Relaxed structures from a DFT study of B at the Σ7 (0001) twist grain boundary in hcp Ru

They can include metastable forms and reference structures, such as a clean host or a free molecule. Learned potentials proposed many of the starting structures, and made any amorphous part.

A periodic cell (1 B and 251 Ru atoms), relaxed in r2SCAN with the first 42 atoms held:
252
Lattice="12.3917 0 0 -6.1959 10.7316 0 0 0 25.8435" pbc="T T T"
Ru 8.261 0 1.094
Ru 2.065 3.577 1.094
Ru -4.131 7.154 1.094
Ru 5.596 0.525 1.155
Ru 2.943 1.006 1.155
Ru 0.365 1.547 1.186
Ru 10.049 2.046 1.155
Ru 7.354 2.487 1.186
Ru 4.674 3.119 1.186
Ru -0.6 4.102 1.155
Ru 9.139 4.584 1.155
Ru 6.561 5.124 1.186
Ru 3.853 5.623 1.155
Ru 1.158 6.065 1.186
Ru -1.523 6.697 1.186
Ru 5.596 7.679 1.155
Ru 2.943 8.161 1.155
Ru 0.365 8.702 1.186
Ru -2.343 9.2 1.155
Ru -5.039 9.642 1.186
Ru 4.674 10.274 1.186
Ru 4.131 0 24.749
Ru 6.796 0.525 24.688
Ru 9.449 1.006 24.688
Ru -0.365 1.547 24.658
Ru 2.343 2.046 24.688
Ru 5.038 2.487 24.658
Ru 7.718 3.119 24.658
Ru -2.065 3.577 24.749
Ru 0.6 4.102 24.688
Ru 3.253 4.584 24.688
Ru 5.831 5.124 24.658
Ru 8.539 5.623 24.688
Ru -1.158 6.065 24.658
Ru 1.522 6.697 24.658
Ru 4.131 7.154 24.749
Ru 6.796 7.679 24.688
Ru -2.943 8.161 24.688
Ru -0.365 8.702 24.658
Ru 2.343 9.2 24.688
Ru 5.038 9.642 24.658
Ru -4.674 10.274 24.658
Ru 4.14 -0.001 3.302
Ru 1.495 0.495 3.256
Ru 11.229 1.04 3.256
Ru 8.573 1.529 3.259
Ru 5.89 2.044 3.257
Ru 3.246 2.552 3.257
Ru 0.6 3.077 3.257
Ru -2.057 3.579 3.302
Ru 7.693 4.073 3.258
Ru 5.035 4.617 3.255
Ru 2.378 5.106 3.256
Ru -0.306 5.621 3.264
Ru -2.95 6.129 3.259
Ru 6.8 6.654 3.258
Ru 4.142 7.155 3.298
Ru 1.494 7.651 3.255
Ru -1.163 8.194 3.256
Ru -3.819 8.683 3.26
Ru 5.891 9.199 3.256
Ru 3.245 9.707 3.258
Ru 0.6 10.23 3.259
Ru 8.28 0.001 5.368
Ru 5.623 0.509 5.386
Ru 2.973 1.022 5.385
Ru 0.323 1.532 5.392
Ru 10.049 2.047 5.385
Ru 7.394 2.551 5.397
Ru 4.738 3.073 5.394
Ru 2.085 3.577 5.37
Ru -0.573 4.088 5.385
Ru 9.171 4.603 5.397
Ru 6.52 5.112 5.396
Ru 3.859 5.624 5.379
Ru 1.196 6.127 5.393
Ru -1.458 6.65 5.399
Ru -4.109 7.154 5.37
Ru 5.629 7.665 5.381
Ru 2.975 8.18 5.381
Ru 0.317 8.687 5.402
Ru -2.341 9.199 5.388
Ru -4.998 9.705 5.396
Ru 4.737 10.228 5.392
Ru 1.509 0.509 7.535
Ru 11.245 1.031 7.532
Ru 8.588 1.532 7.545
Ru 5.924 2.046 7.532
Ru 3.273 2.556 7.543
Ru 0.62 3.07 7.533
Ru 7.709 4.086 7.542
Ru 5.051 4.607 7.531
Ru 2.403 5.103 7.526
Ru -0.275 5.626 7.547
Ru 6.821 6.647 7.549
Ru 1.509 7.673 7.513
Ru -1.147 8.172 7.549
Ru 5.924 9.202 7.536
Ru 3.273 9.715 7.542
Ru 0.617 10.221 7.549
Ru -2.044 3.582 7.555
Ru -2.913 6.133 7.557
Ru 4.164 7.161 7.551
Ru -3.804 8.686 7.555
Ru -2.037 10.727 7.566
Ru 8.294 0.004 9.629
Ru 2.098 3.578 9.62
Ru 1.221 6.12 9.638
Ru -4.087 7.154 9.635
Ru 5.638 0.502 9.665
Ru 3.002 1.03 9.669
Ru 0.353 1.55 9.666
Ru 10.071 2.056 9.67
Ru 7.409 2.539 9.672
Ru 4.748 3.089 9.665
Ru -0.549 4.097 9.675
Ru 9.198 4.613 9.688
Ru 6.55 5.109 9.671
Ru 3.875 5.634 9.653
Ru -1.408 6.631 9.746
Ru 5.645 7.653 9.669
Ru 2.995 8.184 9.654
Ru 0.352 8.684 9.677
Ru -2.33 9.195 9.682
Ru -4.989 9.704 9.675
Ru 4.745 10.241 9.67
B -0.005 5.453 11.345
Ru 1.556 0.495 11.737
Ru 11.29 1.095 11.737
Ru 5.872 2.037 11.73
Ru 7.754 4.026 11.748
Ru 5.061 4.682 11.738
Ru 1.551 7.615 11.74
Ru 5.874 9.189 11.735
Ru 8.626 1.559 11.765
Ru 3.294 2.599 11.765
Ru 0.621 3.097 11.804
Ru 2.401 5.099 11.76
Ru -2.9 6.151 11.813
Ru 6.875 6.616 11.782
Ru 4.148 7.165 11.823
Ru -1.113 8.262 11.786
Ru -3.827 8.698 11.767
Ru 3.274 9.702 11.763
Ru 0.618 10.212 11.771
Ru -2.008 10.688 11.832
Ru 10.329 3.558 11.86
Ru 0.252 5.584 13.424
Ru 2.029 3.595 14.007
Ru 8.234 7.156 14.031
Ru 2.023 10.706 14.009
Ru 10.821 0.461 14.101
Ru 1.108 1.074 14.113
Ru 3.796 1.531 14.069
Ru 6.505 2.03 14.115
Ru 9.093 2.582 14.092
Ru -0.659 3.031 14.074
Ru 4.619 4.029 14.105
Ru 7.31 4.671 14.107
Ru -2.406 5.1 14.101
Ru 2.883 6.146 14.066
Ru 5.543 6.621 14.062
Ru -1.582 7.601 14.113
Ru 1.101 8.232 14.095
Ru 3.81 8.683 14.083
Ru 6.512 9.185 14.118
Ru -3.291 9.722 14.085
Ru -0.629 10.203 14.082
Ru 1.411 6.636 16.143
Ru 4.094 0.002 16.22
Ru 6.752 0.5 16.18
Ru 9.391 1.021 16.181
Ru -0.355 1.534 16.175
Ru 2.325 2.054 16.163
Ru 4.983 2.535 16.171
Ru 7.638 3.081 16.181
Ru 10.296 3.576 16.224
Ru 0.542 4.105 16.16
Ru 3.183 4.611 16.168
Ru 5.842 5.109 16.176
Ru 8.518 5.628 16.184
Ru -1.192 6.102 16.166
Ru 4.089 7.147 16.208
Ru 6.742 7.651 16.181
Ru -3.001 8.184 16.187
Ru -0.355 8.676 16.176
Ru 2.325 9.195 16.163
Ru 4.985 9.697 16.176
Ru -4.746 10.234 16.183
Ru 10.882 0.505 18.311
Ru 1.146 1.026 18.311
Ru 3.801 1.531 18.299
Ru 6.464 2.042 18.314
Ru 9.116 2.552 18.302
Ru -0.614 3.068 18.3
Ru 2.026 3.576 18.277
Ru 4.682 4.082 18.306
Ru 7.339 4.603 18.314
Ru -2.392 5.112 18.301
Ru 0.269 5.619 18.295
Ru 2.911 6.135 18.295
Ru 5.569 6.642 18.299
Ru 8.226 7.155 18.288
Ru -1.511 7.652 18.314
Ru 1.148 8.17 18.302
Ru 3.802 8.682 18.294
Ru 6.464 9.196 18.315
Ru -3.273 9.709 18.304
Ru -0.621 10.221 18.298
Ru 2.034 10.726 18.282
Ru 4.998 2.549 20.448
Ru 3.221 4.599 20.444
Ru -1.195 6.124 20.449
Ru 1.457 6.649 20.447
Ru -0.319 8.685 20.437
Ru 6.768 0.507 20.46
Ru 9.419 1.021 20.462
Ru -0.322 1.532 20.451
Ru 2.342 2.046 20.459
Ru 7.655 3.072 20.45
Ru 10.307 3.575 20.465
Ru 0.571 4.086 20.462
Ru 5.873 5.11 20.451
Ru 8.537 5.621 20.461
Ru 4.109 7.153 20.476
Ru 6.766 7.663 20.462
Ru -2.972 8.176 20.461
Ru 2.341 9.197 20.459
Ru 4.998 9.702 20.451
Ru -4.737 10.226 20.451
Ru -2.084 10.73 20.477
Ru 2.055 3.577 22.544
Ru 8.249 7.153 22.544
Ru 2.054 10.729 22.544
Ru 10.896 0.494 22.587
Ru 1.161 1.038 22.588
Ru 3.817 1.526 22.586
Ru 6.5 2.042 22.587
Ru 9.146 2.551 22.586
Ru -0.602 3.075 22.587
Ru 4.697 4.071 22.586
Ru 7.356 4.615 22.588
Ru -2.379 5.104 22.589
Ru 0.303 5.619 22.579
Ru 2.948 6.126 22.587
Ru 5.592 6.652 22.586
Ru -1.495 7.648 22.589
Ru 1.16 8.191 22.59
Ru 3.817 8.681 22.586
Ru 6.5 9.197 22.589
Ru -3.247 9.704 22.586
Ru -0.602 10.228 22.584

A periodic cell (1 B and 252 Ru atoms), relaxed in r2SCAN with the first 42 atoms held:
253
Lattice="12.3917 0 0 -6.1959 10.7316 0 0 0 25.8435" pbc="T T T"
Ru 8.261 0 1.094
Ru 2.065 3.577 1.094
Ru -4.131 7.154 1.094
Ru 5.596 0.525 1.155
Ru 2.943 1.006 1.155
Ru 0.365 1.547 1.186
Ru 10.049 2.046 1.155
Ru 7.354 2.487 1.186
Ru 4.674 3.119 1.186
Ru -0.6 4.102 1.155
Ru 9.139 4.584 1.155
Ru 6.561 5.124 1.186
Ru 3.853 5.623 1.155
Ru 1.158 6.065 1.186
Ru -1.523 6.697 1.186
Ru 5.596 7.679 1.155
Ru 2.943 8.161 1.155
Ru 0.365 8.702 1.186
Ru -2.343 9.2 1.155
Ru -5.039 9.642 1.186
Ru 4.674 10.274 1.186
Ru 4.131 0 24.749
Ru 6.796 0.525 24.688
Ru 9.449 1.006 24.688
Ru -0.365 1.547 24.658
Ru 2.343 2.046 24.688
Ru 5.038 2.487 24.658
Ru 7.718 3.119 24.658
Ru -2.065 3.577 24.749
Ru 0.6 4.102 24.688
Ru 3.253 4.584 24.688
Ru 5.831 5.124 24.658
Ru 8.539 5.623 24.688
Ru -1.158 6.065 24.658
Ru 1.522 6.697 24.658
Ru 4.131 7.154 24.749
Ru 6.796 7.679 24.688
Ru -2.943 8.161 24.688
Ru -0.365 8.702 24.658
Ru 2.343 9.2 24.688
Ru 5.038 9.642 24.658
Ru -4.674 10.274 24.658
Ru 4.129 0 3.295
Ru 1.484 0.494 3.253
Ru 11.221 1.04 3.253
Ru 8.563 1.526 3.254
Ru 5.88 2.044 3.252
Ru 3.234 2.552 3.253
Ru 0.59 3.076 3.254
Ru -2.066 3.578 3.295
Ru 7.682 4.072 3.252
Ru 5.024 4.618 3.252
Ru 2.367 5.105 3.253
Ru -0.316 5.621 3.253
Ru -2.96 6.129 3.253
Ru 6.787 6.654 3.254
Ru 4.13 7.155 3.295
Ru 1.485 7.649 3.252
Ru -1.172 8.194 3.253
Ru -3.829 8.682 3.254
Ru 5.88 9.199 3.253
Ru 3.236 9.706 3.254
Ru 0.59 10.23 3.253
Ru 8.261 -0.001 5.359
Ru 5.605 0.506 5.376
Ru 2.951 1.022 5.375
Ru 0.301 1.533 5.389
Ru 10.031 2.046 5.375
Ru 7.374 2.547 5.383
Ru 4.715 3.072 5.383
Ru 2.064 3.578 5.359
Ru -0.591 4.087 5.377
Ru 9.151 4.601 5.376
Ru 6.499 5.112 5.383
Ru 3.831 5.625 5.376
Ru 1.176 6.127 5.388
Ru -1.479 6.65 5.388
Ru -4.13 7.155 5.359
Ru 5.604 7.665 5.375
Ru 2.952 8.177 5.377
Ru 0.302 8.687 5.388
Ru -2.362 9.2 5.376
Ru -5.019 9.704 5.389
Ru 4.717 10.226 5.388
Ru 1.476 0.506 7.527
Ru 11.213 1.028 7.527
Ru 8.56 1.527 7.53
Ru 5.89 2.042 7.511
Ru 3.235 2.554 7.529
Ru 0.588 3.068 7.537
Ru -2.063 3.576 7.548
Ru 7.676 4.082 7.511
Ru 5.016 4.609 7.511
Ru 2.356 5.108 7.534
Ru -0.304 5.622 7.527
Ru -2.953 6.136 7.534
Ru 6.787 6.652 7.529
Ru 4.128 7.159 7.548
Ru 1.477 7.66 7.527
Ru -1.179 8.183 7.527
Ru -3.836 8.687 7.537
Ru 5.893 9.2 7.526
Ru 3.242 9.709 7.537
Ru 0.592 10.22 7.534
Ru -2.071 10.729 7.548
Ru 8.261 0 9.621
Ru 5.6 0.492 9.646
Ru 7.368 2.528 9.627
Ru 4.699 3.086 9.628
Ru 2.064 3.577 9.621
Ru 9.164 4.605 9.646
Ru 6.517 5.118 9.628
Ru 3.82 5.635 9.645
Ru -4.132 7.156 9.621
Ru 2.959 1.026 9.658
Ru 0.313 1.534 9.666
Ru 10.022 2.05 9.657
Ru -0.591 4.078 9.661
Ru 1.169 6.115 9.664
Ru -1.486 6.661 9.665
Ru 5.604 7.656 9.658
Ru 2.959 8.182 9.661
Ru 0.314 8.687 9.665
Ru -2.371 9.204 9.661
Ru -5.026 9.692 9.666
Ru 4.709 10.237 9.667
Ru 1.523 0.462 11.732
Ru 11.227 1.091 11.733
Ru 5.826 2.025 11.666
Ru 7.723 4.036 11.665
Ru 5.032 4.673 11.665
Ru -0.364 5.608 11.736
Ru 1.52 7.615 11.734
Ru -1.162 8.243 11.735
Ru 5.831 9.181 11.733
Ru 8.528 1.53 11.769
Ru 3.253 2.58 11.769
Ru 0.596 3.051 11.765
Ru -2.067 3.584 11.822
Ru 2.343 5.113 11.766
Ru -2.943 6.145 11.765
Ru 6.801 6.623 11.769
Ru 4.124 7.152 11.822
Ru -3.856 8.69 11.766
Ru 3.255 9.724 11.765
Ru 0.594 10.208 11.766
Ru -2.062 10.729 11.822
Ru 6.61 1.892 13.947
Ru 4.532 4.06 13.947
Ru 7.449 4.776 13.946
Ru 2.03 3.564 14.033
Ru -4.122 7.191 14.033
Ru 2.094 10.707 14.033
Ru 10.876 0.454 14.112
Ru 1.153 1.085 14.113
Ru 3.814 1.5 14.072
Ru 9.187 2.55 14.073
Ru -0.611 3.048 14.08
Ru -2.318 5.105 14.086
Ru 0.365 5.613 14.112
Ru 2.934 6.169 14.087
Ru 5.59 6.677 14.073
Ru -1.513 7.609 14.113
Ru 1.153 8.238 14.113
Ru 3.863 8.676 14.079
Ru 6.562 9.189 14.112
Ru -3.248 9.736 14.08
Ru -0.614 10.185 14.087
B 6.198 3.577 14.95
Ru 4.13 0.003 16.228
Ru 6.788 0.481 16.186
Ru 9.436 1.024 16.181
Ru -0.317 1.531 16.184
Ru 2.367 2.048 16.182
Ru 4.965 2.492 16.21
Ru 7.753 3.052 16.21
Ru 10.326 3.574 16.228
Ru 0.589 4.079 16.184
Ru 3.221 4.612 16.185
Ru 5.874 5.187 16.211
Ru 8.583 5.637 16.185
Ru -1.165 6.115 16.187
Ru 1.484 6.663 16.187
Ru 4.136 7.154 16.228
Ru 6.788 7.657 16.181
Ru -2.955 8.182 16.184
Ru -0.315 8.683 16.187
Ru 2.37 9.201 16.184
Ru 5.03 9.69 16.184
Ru -4.71 10.241 16.184
Ru 10.913 0.5 18.319
Ru 1.174 1.029 18.319
Ru 3.824 1.523 18.334
Ru 6.499 2.034 18.323
Ru 9.161 2.549 18.334
Ru -0.59 3.067 18.308
Ru 2.063 3.581 18.293
Ru 4.709 4.086 18.323
Ru 7.381 4.61 18.323
Ru -2.359 5.111 18.314
Ru 0.301 5.62 18.322
Ru 2.949 6.131 18.313
Ru 5.603 6.657 18.335
Ru -4.125 7.154 18.293
Ru -1.479 7.66 18.322
Ru 1.178 8.181 18.321
Ru 3.835 8.686 18.307
Ru 6.502 9.2 18.319
Ru -3.244 9.708 18.306
Ru -0.589 10.218 18.314
Ru 2.063 10.727 18.293
Ru 6.788 0.507 20.467
Ru 9.44 1.019 20.465
Ru -0.302 1.532 20.459
Ru 2.359 2.047 20.465
Ru 5.018 2.548 20.451
Ru 7.677 3.071 20.451
Ru -2.063 3.578 20.482
Ru 0.592 4.086 20.467
Ru 3.242 4.6 20.467
Ru 5.894 5.112 20.452
Ru 8.56 5.625 20.467
Ru -1.176 6.126 20.457
Ru 1.48 6.649 20.457
Ru 4.13 7.155 20.482
Ru 6.79 7.666 20.464
Ru -2.953 8.177 20.468
Ru -0.301 8.688 20.457
Ru 2.362 9.201 20.468
Ru 5.021 9.703 20.459
Ru -4.717 10.227 20.459
Ru -2.065 10.729 20.482
Ru 8.26 -0.001 22.549
Ru 2.065 3.577 22.549
Ru -4.131 7.153 22.549
Ru 10.906 0.494 22.591
Ru 1.17 1.039 22.592
Ru 3.827 1.527 22.592
Ru 6.51 2.043 22.588
Ru 9.153 2.55 22.592
Ru -0.592 3.075 22.59
Ru 4.711 4.071 22.588
Ru 7.366 4.615 22.588
Ru -2.37 5.104 22.591
Ru 0.313 5.62 22.592
Ru 2.959 6.127 22.591
Ru 5.605 6.651 22.592
Ru -1.486 7.649 22.592
Ru 1.171 8.192 22.592
Ru 3.827 8.68 22.59
Ru 6.51 9.197 22.591
Ru -3.237 9.705 22.59
Ru -0.591 10.23 22.591

A slab (1 B and 252 Ru atoms), relaxed in r2SCAN with the first 42 atoms held:
253
Lattice="12.3917 0 0 -6.1959 10.7316 0 0 0 36.44" pbc="T T F"
Ru -0.404 1.616 17.037
Ru 4.999 2.562 17.022
Ru 7.678 3.186 17.038
Ru 5.791 5.193 17.037
Ru -1.197 6.139 17.022
Ru 1.482 6.764 17.038
Ru -0.404 8.771 17.037
Ru 4.999 9.717 17.022
Ru -4.714 10.341 17.038
Ru 4.094 0.047 17.108
Ru 6.776 0.592 17.065
Ru 9.41 1.075 17.054
Ru 2.312 2.092 17.068
Ru 10.29 3.625 17.108
Ru 0.58 4.17 17.065
Ru 3.214 4.652 17.054
Ru 8.508 5.67 17.068
Ru 4.094 7.202 17.108
Ru 6.776 7.747 17.065
Ru -2.982 8.229 17.054
Ru 2.312 9.247 17.068
Ru 2.089 3.521 19.33
Ru 8.285 7.098 19.33
Ru 2.089 10.676 19.33
Ru 5.636 0.456 19.384
Ru 2.968 0.955 19.371
Ru 0.403 1.478 19.4
Ru 10.098 1.994 19.373
Ru 7.394 2.418 19.402
Ru 4.719 3.048 19.416
Ru -0.56 4.034 19.384
Ru 9.164 4.532 19.371
Ru 6.599 5.055 19.4
Ru 3.901 5.571 19.373
Ru 1.198 5.995 19.402
Ru -1.477 6.625 19.416
Ru 5.636 7.611 19.384
Ru 2.968 8.11 19.371
Ru 0.403 8.633 19.4
Ru -2.294 9.148 19.373
Ru -4.998 9.573 19.402
Ru 4.719 10.202 19.416
Ru 8.227 0.057 6.5
Ru 10.881 0.567 6.503
Ru 1.146 1.082 6.503
Ru 3.801 1.592 6.502
Ru 6.459 2.101 6.503
Ru 9.111 2.612 6.501
Ru -0.622 3.123 6.502
Ru 2.031 3.634 6.5
Ru 4.685 4.145 6.503
Ru 7.342 4.659 6.503
Ru -2.395 5.169 6.502
Ru 0.263 5.678 6.503
Ru 2.915 6.189 6.501
Ru 5.574 6.7 6.502
Ru 8.227 7.211 6.5
Ru -1.51 7.722 6.503
Ru 1.146 8.236 6.503
Ru 3.801 8.746 6.502
Ru 6.459 9.255 6.503
Ru -3.281 9.766 6.501
Ru -0.622 10.277 6.502
Ru 4.097 0.058 8.548
Ru 6.752 0.57 8.546
Ru 9.409 1.082 8.546
Ru -0.328 1.592 8.545
Ru 2.328 2.102 8.547
Ru 4.982 2.614 8.544
Ru 7.638 3.125 8.545
Ru -2.099 3.635 8.548
Ru 0.556 4.147 8.546
Ru 3.213 4.659 8.546
Ru 5.867 5.169 8.545
Ru 8.524 5.679 8.547
Ru -1.214 6.191 8.544
Ru 1.442 6.702 8.545
Ru 4.097 7.213 8.548
Ru 6.752 7.724 8.547
Ru -2.983 8.236 8.546
Ru -0.328 8.746 8.545
Ru 2.328 9.257 8.547
Ru 4.982 9.768 8.544
Ru -4.753 10.279 8.545
Ru 8.227 0.059 10.672
Ru 10.882 0.571 10.686
Ru 1.147 1.081 10.684
Ru 3.8 1.591 10.679
Ru 6.457 2.102 10.685
Ru 9.113 2.614 10.68
Ru -0.625 3.126 10.679
Ru 2.031 3.636 10.672
Ru 4.686 4.148 10.686
Ru 7.343 4.658 10.684
Ru -2.396 5.168 10.679
Ru 0.261 5.68 10.685
Ru 2.917 6.191 10.68
Ru 5.571 6.703 10.679
Ru -4.165 7.213 10.672
Ru -1.51 7.726 10.686
Ru 1.147 8.235 10.684
Ru 3.8 8.746 10.679
Ru 6.457 9.257 10.685
Ru -3.278 9.768 10.68
Ru -0.625 10.28 10.678
Ru 4.098 0.06 12.846
Ru 6.754 0.572 12.834
Ru 9.405 1.083 12.837
Ru -0.336 1.595 12.832
Ru 2.328 2.104 12.836
Ru 4.986 2.611 12.83
Ru 7.639 3.135 12.832
Ru -2.098 3.637 12.846
Ru 0.558 4.149 12.834
Ru 3.209 4.661 12.836
Ru 5.86 5.172 12.832
Ru 8.524 5.681 12.836
Ru -1.21 6.188 12.83
Ru 1.443 6.712 12.832
Ru 4.098 7.214 12.846
Ru 6.753 7.726 12.834
Ru -2.987 8.238 12.836
Ru -0.336 8.749 12.832
Ru 2.328 9.259 12.836
Ru 4.986 9.765 12.83
Ru -4.753 10.289 12.832
Ru 8.225 0.057 14.925
Ru 2.029 3.634 14.925
Ru 8.225 7.211 14.925
Ru 10.871 0.56 14.966
Ru 1.135 1.102 14.961
Ru 3.793 1.586 14.961
Ru 6.476 2.104 14.961
Ru 9.117 2.616 14.969
Ru -0.622 3.139 14.961
Ru 4.675 4.137 14.966
Ru 7.331 4.679 14.961
Ru -2.403 5.163 14.961
Ru 0.281 5.682 14.961
Ru 2.921 6.193 14.969
Ru 5.574 6.716 14.961
Ru -1.521 7.714 14.966
Ru 1.135 8.256 14.961
Ru 3.793 8.74 14.961
Ru 6.476 9.259 14.961
Ru -3.275 9.77 14.969
Ru -0.622 10.294 14.962
Ru 1.522 0.433 21.483
Ru 11.257 0.979 21.476
Ru 8.605 1.468 21.476
Ru 5.92 1.98 21.471
Ru 3.27 2.491 21.478
Ru 0.629 3.009 21.471
Ru 10.359 3.517 21.513
Ru 7.719 4.009 21.477
Ru 5.062 4.557 21.476
Ru 2.409 5.046 21.476
Ru -0.275 5.557 21.471
Ru -2.925 6.071 21.478
Ru 6.824 6.587 21.469
Ru 4.163 7.095 21.514
Ru 1.524 7.586 21.477
Ru -1.135 8.133 21.478
Ru -3.788 8.624 21.483
Ru 5.922 9.134 21.477
Ru 3.272 9.646 21.479
Ru 0.629 10.164 21.469
Ru -2.034 10.671 21.513
Ru 5.643 0.447 23.6
Ru 2.987 0.963 23.608
Ru 0.34 1.47 23.613
Ru 10.069 1.985 23.602
Ru 7.41 2.488 23.605
Ru 4.755 3.012 23.607
Ru 2.102 3.518 23.593
Ru -0.553 4.026 23.601
Ru 9.185 4.539 23.601
Ru 6.536 5.047 23.604
Ru 3.872 5.562 23.604
Ru 1.215 6.065 23.607
Ru -1.44 6.589 23.608
Ru -4.094 7.096 23.598
Ru 5.642 7.603 23.608
Ru 2.989 8.117 23.603
Ru 0.341 8.623 23.606
Ru -2.322 9.138 23.61
Ru -4.981 9.642 23.607
Ru 4.757 10.164 23.614
Ru 2.102 10.671 23.591
Ru 11.248 0.962 25.744
Ru 5.938 1.984 25.749
Ru 6.823 6.585 25.749
Ru 1.511 0.452 25.766
Ru 8.592 1.473 25.756
Ru 3.28 2.494 25.762
Ru 0.626 3.007 25.763
Ru -2.029 3.518 25.764
Ru 7.708 4.029 25.751
Ru 5.05 4.54 25.75
Ru 2.396 5.05 25.76
Ru -0.258 5.562 25.753
Ru -2.917 6.074 25.762
Ru 4.168 7.095 25.77
Ru 1.512 7.606 25.755
Ru -1.145 8.118 25.758
Ru -3.799 8.628 25.772
Ru 5.939 9.138 25.764
Ru 3.282 9.651 25.763
Ru 0.627 10.162 25.755
Ru -2.029 10.672 25.755
Ru 5.648 0.455 27.893
Ru 2.994 0.961 27.892
Ru 0.325 1.476 27.894
Ru 10.063 1.985 27.892
Ru 7.414 2.496 27.89
Ru 4.759 3.011 27.889
Ru 2.102 3.515 27.887
Ru -0.553 4.032 27.89
Ru 9.186 4.538 27.887
Ru 6.529 5.046 27.893
Ru 3.87 5.558 27.89
Ru 1.217 6.074 27.897
Ru -1.441 6.585 27.891
Ru 8.293 7.091 27.89
Ru 5.646 7.599 27.893
Ru 2.99 8.12 27.889
Ru 0.336 8.629 27.891
Ru -2.317 9.145 27.893
Ru -4.979 9.651 27.898
Ru 4.758 10.167 27.896
Ru 2.098 10.672 27.885
Ru 11.212 0.998 29.937
Ru 8.588 1.47 29.937
Ru 5.931 1.993 29.935
Ru 3.288 2.493 29.941
Ru 0.623 3.016 29.942
Ru -2.025 3.513 29.94
Ru 7.718 4.03 29.935
Ru 5.057 4.549 29.936
Ru 2.39 5.049 29.938
Ru -0.263 5.572 29.935
Ru -2.918 6.071 29.941
Ru 6.811 6.538 29.939
Ru 4.16 7.09 29.943
Ru 1.522 7.605 29.936
Ru -1.135 8.119 29.941
Ru 3.283 9.656 29.942
Ru 0.617 10.163 29.938
Ru -1.982 10.69 29.939
Ru 1.531 0.554 29.993
Ru -3.723 8.563 29.994
Ru 5.841 9.105 29.994
B -4.978 9.655 31.117
